Relaxed structures: Fm-3m ErSb(100) on Fd-3m Ge(100)

4 cells of ErSb(100) on 5 of Ge(100), with [01-1] along [01-3]; the film is strained by +3.4% and +3.4% in the plane and −0.7% along its normal. The learned potential PET-MAD placed the film on the substrate, for up to three pairs of terminations. DFT then relaxed up to 6 Å on each side of the interface, with the rest of the substrate held and the rest of the film rigid, and the same atoms of each slab alone.

The interface (16 Er, 80 Ge, 10 H and 16 Sb atoms), relaxed in r2SCAN+rVV10:
122
Lattice="4.0008 8.0016 0 -8.0016 4.0008 0 0 0 48" pbc="T T F"
H -2.807 2.016 7.074
H -1.188 2.007 7.079
H -6.807 6.016 7.074
H -5.189 6.008 7.079
H -2.807 6.016 7.074
H -1.188 6.008 7.079
H 1.194 6.016 7.074
H 2.812 6.008 7.079
H -2.807 10.017 7.074
H -1.188 10.009 7.079
Ge -3.996 2.009 8.018
Ge 0.005 2.009 8.018
Ge -3.996 6.01 8.018
Ge 0.005 6.01 8.018
Ge -3.996 10.011 8.018
Ge 0.003 0.008 9.396
Ge -3.997 4.009 9.396
Ge 0.003 4.009 9.396
Ge -3.997 8.01 9.396
Ge 0.003 8.01 9.396
Ge -5.998 4.005 10.805
Ge -1.997 4.005 10.805
Ge 2.004 4.005 10.805
Ge -1.997 8.006 10.805
Ge 2.004 8.006 10.805
Ge -1.999 2.005 12.226
Ge -6 6.005 12.226
Ge -1.999 6.005 12.226
Ge 2.001 6.005 12.226
Ge -2 10.006 12.226
Ge -4.001 2 13.642
Ge 0 2 13.642
Ge -4.001 6.001 13.642
Ge 0 6.001 13.642
Ge -4.001 10.002 13.642
Ge 0 0 15.057
Ge -4.001 4.001 15.057
Ge 0 4.001 15.057
Ge -4.001 8.002 15.057
Ge 0 8.002 15.057
Ge -6.001 4.001 16.471
Ge -2 4.001 16.471
Ge 2 4.001 16.471
Ge -2 8.002 16.471
Ge 2 8.002 16.471
Ge -2 2 17.886
Ge -6.001 6.001 17.886
Ge -2 6.001 17.886
Ge 2 6.001 17.886
Ge -2 10.002 17.886
Ge -4.001 2 19.3
Ge 0 2 19.3
Ge -4.001 6.001 19.3
Ge 0 6.001 19.3
Ge -4.001 10.002 19.3
Ge 0 0 20.715
Ge -4.001 4.001 20.715
Ge 0 4.001 20.715
Ge -4.001 8.002 20.715
Ge 0 8.002 20.715
Ge -6.001 4.001 22.13
Ge -2 4.001 22.13
Ge 2 4.001 22.13
Ge -2 8.002 22.13
Ge 2 8.002 22.13
Ge -2 2 23.544
Ge -6.001 6.001 23.544
Ge -2 6.001 23.544
Ge 2 6.001 23.544
Ge -2 10.002 23.544
Ge -0.002 5.922 24.903
Ge 0.018 1.917 24.973
Ge -4.009 2.042 24.951
Ge -4.013 6.045 24.978
Ge -3.979 10.011 24.989
Ge 0.011 7.952 26.198
Ge -0.002 3.928 26.326
Ge -4.027 4.055 26.41
Ge -3.998 8.039 26.438
Ge -3.949 11.954 26.503
Ge -1.986 3.991 27.74
Ge -1.884 7.957 27.734
Ge 1.921 7.996 27.693
Ge 1.947 3.992 27.811
Ge -5.941 4.035 28.051
Ge -2.443 1.978 29.041
Ge -1.526 5.978 29.15
Ge 1.372 6.035 29.088
Ge -0.979 9.847 29.076
Ge -5.474 6.152 29.339
Sb 2.844 6.405 31.404
Sb 0.751 2.501 31.468
Er -6.161 3.553 31.569
Er -0.286 5.516 31.627
Er -4.149 7.321 31.649
Sb -1.234 8.559 31.562
Sb -3.216 4.372 31.663
Er -2.207 1.464 31.772
Er 0.864 2.455 34.594
Sb -6.229 3.467 34.623
Er -3.17 4.484 34.632
Er 2.788 6.448 34.59
Er -1.183 8.511 34.63
Sb -2.146 1.455 34.721
Sb -0.185 5.489 34.653
Sb -4.17 7.479 34.654
Sb 0.814 2.472 37.637
Sb -3.187 4.472 37.637
Sb 2.814 6.473 37.637
Sb -1.187 8.473 37.637
Er -2.183 1.469 37.706
Er -6.184 3.47 37.706
Er -0.183 5.47 37.706
Er -4.184 7.47 37.706
Er 0.811 2.469 40.613
Er -3.19 4.469 40.613
Er 2.811 6.469 40.613
Er -1.19 8.47 40.613
Sb -2.189 1.469 40.841
Sb -6.19 3.469 40.841
Sb -0.189 5.47 40.841
Sb -4.19 7.47 40.841

The strained slab of Fm-3m ErSb(100) alone (16 Er and 16 Sb atoms), relaxed in r2SCAN+rVV10:
32
Lattice="4.0008 8.0016 0 -8.0016 4.0008 0 0 0 23.04" pbc="T T F"
Sb 0.863 2.424 6.868
Sb -3.138 4.425 6.868
Sb 2.863 6.425 6.868
Sb -1.137 8.426 6.868
Er -2.138 1.423 7.108
Er -6.139 3.424 7.108
Er -0.138 5.425 7.108
Er -4.138 7.424 7.108
Er 0.865 2.421 9.968
Er -3.136 4.422 9.968
Er 2.865 6.422 9.968
Er -1.135 8.423 9.968
Sb -2.136 1.422 10.061
Sb -6.137 3.422 10.061
Sb -0.136 5.423 10.061
Sb -4.137 7.423 10.061
Sb 0.864 2.42 13.025
Sb -3.136 4.42 13.025
Sb 2.865 6.421 13.025
Sb -1.136 8.421 13.025
Er -2.132 1.417 13.094
Er -6.133 3.418 13.094
Er -0.132 5.418 13.094
Er -4.133 7.418 13.094
Er 0.861 2.417 16.001
Er -3.139 4.417 16.001
Er 2.862 6.417 16.001
Er -1.139 8.418 16.001
Sb -2.138 1.417 16.229
Sb -6.139 3.417 16.229
Sb -0.138 5.418 16.229
Sb -4.139 7.418 16.229
